Relaxed surfaces of In2Cd3Pd2 (Ibam)

Miller indices refer to the conventional cell with roughly a = 7.2 Å, b = 13.2 Å, c = 5.9 Å. A slab's termination, or an adsorbate's site, needn't be the most stable one. Unless it was free, the lattice is the bulk crystal's, which may come from another functional.

A (110) slab with CO2H added as an adsorbate (CCd24HIn16O2Pd16), relaxed in r2SCAN with the first 28 atoms held:
60
Lattice="2.947 7.4915 0 -8.8411 7.4915 0 0 0 25.9001" pbc="T T F"
In 0 0.329 5.961
In -2.947 7.821 5.961
Pd -5.894 8.052 6.399
Pd 0 8.052 6.399
In -5.894 5.389 6.694
In 0 5.389 6.694
Cd -1.517 2.857 7.147
Cd -7.324 10.349 7.147
Cd -4.464 10.349 7.147
Cd -1.43 10.349 7.147
Pd -2.947 5.347 7.402
Pd -5.894 12.839 7.402
Cd -7.367 7.445 8.673
Cd -4.421 7.445 8.673
Cd -1.473 7.445 8.673
Cd 1.473 7.445 8.673
Pd 0 2.223 9.542
Pd -2.947 9.714 9.542
Cd -4.411 4.727 9.821
Cd -1.483 4.727 9.821
Cd 1.483 4.727 9.821
Cd -4.431 12.218 9.821
In -5.894 9.56 10.243
In 0 9.56 10.243
Pd -5.894 6.813 11.126
Pd 0 6.813 11.126
In 0 0.015 11.329
In -2.947 7.506 11.329
In 0.069 3.288 12.094
In -2.98 10.784 12.073
Pd -2.957 4.036 12.215
Pd -5.916 11.448 12.287
In -5.996 8.735 13.153
In 0.05 8.728 13.161
Cd 1.473 6.011 13.603
Cd -4.44 6.108 13.565
Cd -1.447 6.065 13.592
Cd -4.422 13.526 13.557
Pd -2.862 8.574 13.829
Pd -0.029 1.071 13.875
Cd -1.479 3.377 14.678
Cd -4.43 10.791 14.711
Cd -1.455 10.881 14.662
Cd -7.365 10.739 14.96
Pd -5.949 5.425 15.985
Pd 0.089 5.423 16.031
Cd -1.395 7.843 16.232
Cd -4.426 7.882 16.153
Cd 1.485 7.945 16.332
Cd -7.287 7.951 16.251
In -3.001 5.366 16.711
In -5.877 12.852 16.779
Pd -3.044 2.691 16.98
Pd -5.591 10.203 17.155
In -2.839 10.444 17.445
In -0.399 3.19 17.575
C -6.519 10.139 18.984
O -7.737 10.272 19.245
O -5.732 9.908 20.047
H -6.309 9.885 20.834

A (110) slab with CO2H added as an adsorbate (CCd24HIn16O2Pd16), relaxed in r2SCAN with the first 28 atoms held:
60
Lattice="2.947 7.4915 0 -8.8411 7.4915 0 0 0 25.9001" pbc="T T F"
In 0 0.329 5.961
In -2.947 7.821 5.961
Pd -5.894 8.052 6.399
Pd 0 8.052 6.399
In -5.894 5.389 6.694
In 0 5.389 6.694
Cd -1.517 2.857 7.147
Cd -7.324 10.349 7.147
Cd -4.464 10.349 7.147
Cd -1.43 10.349 7.147
Pd -2.947 5.347 7.402
Pd -5.894 12.839 7.402
Cd -7.367 7.445 8.673
Cd -4.421 7.445 8.673
Cd -1.473 7.445 8.673
Cd 1.473 7.445 8.673
Pd 0 2.223 9.542
Pd -2.947 9.714 9.542
Cd -4.411 4.727 9.821
Cd -1.483 4.727 9.821
Cd 1.483 4.727 9.821
Cd -4.431 12.218 9.821
In -5.894 9.56 10.243
In 0 9.56 10.243
Pd -5.894 6.813 11.126
Pd 0 6.813 11.126
In 0 0.015 11.329
In -2.947 7.506 11.329
In 0.055 3.289 12.098
In -2.972 10.776 12.071
Pd -2.935 4.026 12.222
Pd -5.922 11.439 12.285
In -6.01 8.733 13.15
In 0.057 8.725 13.16
Cd -4.42 13.513 13.542
Cd 1.477 6.007 13.592
Cd -4.438 6.102 13.553
Cd -1.441 6.056 13.607
Pd -2.841 8.566 13.831
Pd -0.025 1.07 13.884
Cd -1.468 3.373 14.703
Cd -4.427 10.782 14.699
Cd -1.446 10.879 14.656
Cd -7.368 10.731 14.974
Pd -5.959 5.413 15.976
Pd 0.13 5.44 16.029
Cd -4.426 7.872 16.124
Cd -1.398 7.819 16.247
Cd -7.287 7.927 16.233
Cd 1.488 7.957 16.323
In -3.058 5.358 16.733
In -5.885 12.837 16.801
Pd -3.046 2.677 16.979
Pd -5.585 10.173 17.148
In -2.826 10.436 17.421
In -0.458 3.312 17.635
C -6.579 10.001 18.938
O -7.789 10.159 19.179
H -4.949 9.555 19.746
O -5.87 9.644 20.025

A (110) slab with CO2H added as an adsorbate (CCd24HIn16O2Pd16), relaxed in r2SCAN with the first 28 atoms held:
60
Lattice="2.947 7.4915 0 -8.8411 7.4915 0 0 0 25.9001" pbc="T T F"
In 0 0.329 5.961
In -2.947 7.821 5.961
Pd -5.894 8.052 6.399
Pd 0 8.052 6.399
In -5.894 5.389 6.694
In 0 5.389 6.694
Cd -1.517 2.857 7.147
Cd -7.324 10.349 7.147
Cd -4.464 10.349 7.147
Cd -1.43 10.349 7.147
Pd -2.947 5.347 7.402
Pd -5.894 12.839 7.402
Cd -7.367 7.445 8.673
Cd -4.421 7.445 8.673
Cd -1.473 7.445 8.673
Cd 1.473 7.445 8.673
Pd 0 2.223 9.542
Pd -2.947 9.714 9.542
Cd -4.411 4.727 9.821
Cd -1.483 4.727 9.821
Cd 1.483 4.727 9.821
Cd -4.431 12.218 9.821
In -5.894 9.56 10.243
In 0 9.56 10.243
Pd -5.894 6.813 11.126
Pd 0 6.813 11.126
In 0 0.015 11.329
In -2.947 7.506 11.329
In -0.085 3.231 12.141
In -3.008 10.761 12.055
Pd -2.946 3.938 12.225
Pd -5.958 11.433 12.269
In -5.97 8.718 13.154
In 0.116 8.711 13.175
Cd -4.44 6.037 13.512
Cd -1.49 5.965 13.464
Cd 1.441 5.968 13.575
Cd -4.401 13.516 13.581
Pd -3.058 8.543 13.847
Pd -0.033 1.009 13.925
Cd -1.468 10.777 14.572
Cd -4.457 10.842 14.707
Cd -7.426 10.812 14.841
Cd -1.474 3.037 15.222
Pd -0.238 5.435 15.902
Pd -5.623 5.306 16.035
Cd -1.386 7.966 16.077
Cd -7.247 7.972 16.19
Cd 1.574 7.506 16.287
Cd -4.428 7.898 16.265
In -2.867 5.42 16.693
In -5.305 12.848 16.955
Pd -5.806 10.189 17.05
Pd -0.62 10.392 17.13
In -3.19 10.449 17.656
In 0.75 3.91 17.876
O 1.389 8.607 18.363
C 0.485 9.438 18.55
O -2.688 2.313 19.825
H -2.059 1.814 20.38

A (110) slab with CO2H added as an adsorbate (CCd24HIn16O2Pd16), relaxed in r2SCAN with the first 28 atoms held:
60
Lattice="2.947 7.4915 0 -8.8411 7.4915 0 0 0 25.9001" pbc="T T F"
In 0 0.329 5.961
In -2.947 7.821 5.961
Pd -5.894 8.052 6.399
Pd 0 8.052 6.399
In -5.894 5.389 6.694
In 0 5.389 6.694
Cd -1.517 2.857 7.147
Cd -7.324 10.349 7.147
Cd -4.464 10.349 7.147
Cd -1.43 10.349 7.147
Pd -2.947 5.347 7.402
Pd -5.894 12.839 7.402
Cd -7.367 7.445 8.673
Cd -4.421 7.445 8.673
Cd -1.473 7.445 8.673
Cd 1.473 7.445 8.673
Pd 0 2.223 9.542
Pd -2.947 9.714 9.542
Cd -4.411 4.727 9.821
Cd -1.483 4.727 9.821
Cd 1.483 4.727 9.821
Cd -4.431 12.218 9.821
In -5.894 9.56 10.243
In 0 9.56 10.243
Pd -5.894 6.813 11.126
Pd 0 6.813 11.126
In 0 0.015 11.329
In -2.947 7.506 11.329
In 0.028 3.292 12.096
In -3.009 10.781 12.065
Pd -2.915 4.038 12.239
Pd -5.932 11.451 12.292
In -5.982 8.727 13.146
In 0.015 8.744 13.171
Cd 1.465 6.025 13.574
Cd -4.433 6.134 13.584
Cd -1.455 6.091 13.614
Cd -4.419 13.54 13.565
Pd -2.878 8.589 13.822
Pd -0.024 1.084 13.864
Cd -1.484 10.918 14.641
Cd -1.482 3.39 14.712
Cd -4.451 10.796 14.727
Cd -7.357 10.766 14.905
Pd -5.954 5.442 15.999
Pd 0.085 5.453 16.018
Cd -4.487 7.928 16.149
Cd 1.409 7.977 16.244
Cd -1.467 7.861 16.315
Cd -7.33 8.035 16.331
In -5.863 12.939 16.664
In -3.038 5.394 16.767
Pd -3.093 2.727 16.944
Pd -5.665 10.293 17.122
In -2.876 10.461 17.445
In -0.27 3.077 17.505
O -5.598 10.258 19.334
O -3.372 10.579 19.578
C -4.558 10.423 19.999
H -4.667 10.438 21.096
